Relaxed structures: Cr(110) on TiO2(001) (anatase structure)

The metal film is strained to fit the substrate, and the learned potential PET-MAD placed it. DFT then relaxed the substrate's upper half and the film's two nearest planes, with the rest of the film rigid.

The substrate's slab alone (40 O and 20 Ti atoms), relaxed in r2SCAN+rVV10:
60
Lattice="3.7757 7.5513 0 -7.5513 3.7757 0 0 0 27.0173" pbc="T T F"
O 0.001 1.686 5.5
O -3.775 5.462 5.5
O 0.001 5.462 5.5
O -3.775 9.238 5.5
O 0.001 9.238 5.5
Ti 0.001 0.037 6.056
Ti -3.775 3.813 6.056
Ti 0.001 3.813 6.056
Ti -3.775 7.588 6.056
Ti 0.001 7.588 6.056
O -5.663 3.582 6.418
O -1.887 3.582 6.418
O -5.663 7.357 6.418
O -1.887 7.357 6.418
O 1.888 7.357 6.418
O 0 0.092 7.98
O -3.775 3.867 7.98
O 0 3.867 7.98
O -3.775 7.643 7.98
O 0 7.643 7.98
Ti -5.662 3.743 8.373
Ti -1.887 3.743 8.373
Ti -5.662 7.518 8.373
Ti -1.887 7.518 8.373
Ti 1.889 7.518 8.373
O -1.888 1.888 8.784
O -5.663 5.663 8.784
O -1.888 5.664 8.784
O 1.888 5.663 8.784
O -1.888 9.439 8.784
O -5.664 3.761 10.358
O -1.885 3.76 10.358
O -5.663 7.536 10.358
O -1.888 7.536 10.358
O 1.89 7.536 10.357
Ti -1.884 1.906 10.772
Ti -5.663 5.682 10.772
Ti -1.886 5.682 10.774
Ti 1.889 5.682 10.773
Ti -1.885 9.457 10.772
O 0 1.782 11.165
O -3.775 5.554 11.164
O 0.001 5.56 11.166
O -3.776 9.332 11.166
O 0.001 9.333 11.163
O -1.889 2.052 12.728
O -5.662 5.832 12.729
O -1.888 5.832 12.729
O 1.887 5.831 12.73
O -1.887 9.605 12.728
Ti -0.001 1.829 13.091
Ti -3.777 5.598 13.087
Ti 0.002 5.605 13.09
Ti -3.774 9.378 13.09
Ti 0 9.377 13.09
O 0.002 0.177 13.643
O -3.776 3.941 13.638
O -0.001 3.95 13.642
O -3.776 7.725 13.642
O -0.001 7.721 13.642

The substrate's slab alone (40 O and 20 Ti atoms), relaxed in r2SCAN+rVV10:
60
Lattice="3.7757 7.5513 0 -7.5513 3.7757 0 0 0 27.0173" pbc="T T F"
O 0.001 1.686 5.5
O -3.775 5.462 5.5
O 0.001 5.462 5.5
O -3.775 9.238 5.5
O 0.001 9.238 5.5
Ti 0.001 0.037 6.056
Ti -3.775 3.813 6.056
Ti 0.001 3.813 6.056
Ti -3.775 7.588 6.056
Ti 0.001 7.588 6.056
O -5.663 3.582 6.418
O -1.887 3.582 6.418
O -5.663 7.357 6.418
O -1.887 7.357 6.418
O 1.888 7.357 6.418
O 0 0.092 7.98
O -3.775 3.867 7.98
O 0 3.867 7.98
O -3.775 7.643 7.98
O 0 7.643 7.98
Ti -5.662 3.743 8.373
Ti -1.887 3.743 8.373
Ti -5.662 7.518 8.373
Ti -1.887 7.518 8.373
Ti 1.889 7.518 8.373
O -1.888 1.888 8.784
O -5.663 5.663 8.784
O -1.888 5.664 8.784
O 1.888 5.663 8.784
O -1.888 9.439 8.784
O -5.663 3.776 10.367
O -1.888 3.776 10.367
O 1.888 3.776 10.367
O -1.888 7.551 10.367
O 1.888 7.551 10.367
Ti -1.888 1.854 10.777
Ti -5.663 5.63 10.777
Ti -1.888 5.63 10.777
Ti 1.888 5.63 10.777
Ti -1.888 9.406 10.777
O -3.776 1.979 11.169
O 0 1.979 11.169
O -3.776 5.755 11.169
O 0 5.755 11.169
O -3.776 9.531 11.169
O -1.887 1.693 12.731
O -5.663 5.468 12.731
O -1.887 5.468 12.731
O 1.888 5.468 12.731
O -1.888 9.244 12.731
Ti -3.775 1.923 13.093
Ti 0 1.923 13.093
Ti -3.775 5.699 13.093
Ti 0 5.699 13.093
Ti -3.775 9.474 13.093
O -3.775 3.572 13.649
O 0.001 3.572 13.649
O -3.775 7.348 13.649
O 0.001 7.348 13.649
O -3.775 11.124 13.649

The strained film alone (48 Cr atoms), relaxed in r2SCAN+rVV10:
48
Lattice="3.7757 7.5513 0 -7.5513 3.7757 0 0 0 27.0173" pbc="T T F"
Cr 0.055 1.061 15.916
Cr -2.462 2.319 15.916
Cr -4.979 3.578 15.916
Cr -0.259 3.578 15.916
Cr -2.776 4.836 15.916
Cr 1.943 4.837 15.916
Cr -5.293 6.095 15.916
Cr -0.574 6.095 15.916
Cr -3.091 7.354 15.916
Cr 1.629 7.354 15.916
Cr -0.889 8.612 15.916
Cr -3.406 9.871 15.916
Cr -1.203 1.691 18.007
Cr -3.72 2.949 18.007
Cr 0.999 2.949 18.007
Cr -6.237 4.208 18.007
Cr -1.518 4.208 18.007
Cr -4.035 5.466 18.007
Cr 0.685 5.466 18.007
Cr -1.832 6.725 18.007
Cr 2.887 6.725 18.007
Cr -4.349 7.983 18.007
Cr 0.37 7.983 18.007
Cr -2.147 9.242 18.007
Cr 0.055 1.061 20.099
Cr -2.462 2.32 20.099
Cr -4.979 3.578 20.099
Cr -0.259 3.579 20.099
Cr -2.776 4.837 20.099
Cr 1.943 4.837 20.099
Cr -5.293 6.096 20.099
Cr -0.574 6.096 20.099
Cr -3.091 7.354 20.099
Cr 1.629 7.354 20.099
Cr -0.889 8.613 20.099
Cr -3.406 9.871 20.099
Cr -1.203 1.691 22.182
Cr -3.72 2.949 22.182
Cr 0.999 2.949 22.182
Cr -6.237 4.208 22.182
Cr -1.518 4.208 22.182
Cr -4.035 5.466 22.182
Cr 0.685 5.466 22.182
Cr -1.832 6.725 22.182
Cr 2.887 6.725 22.182
Cr -4.349 7.984 22.182
Cr 0.37 7.983 22.182
Cr -2.147 9.242 22.182
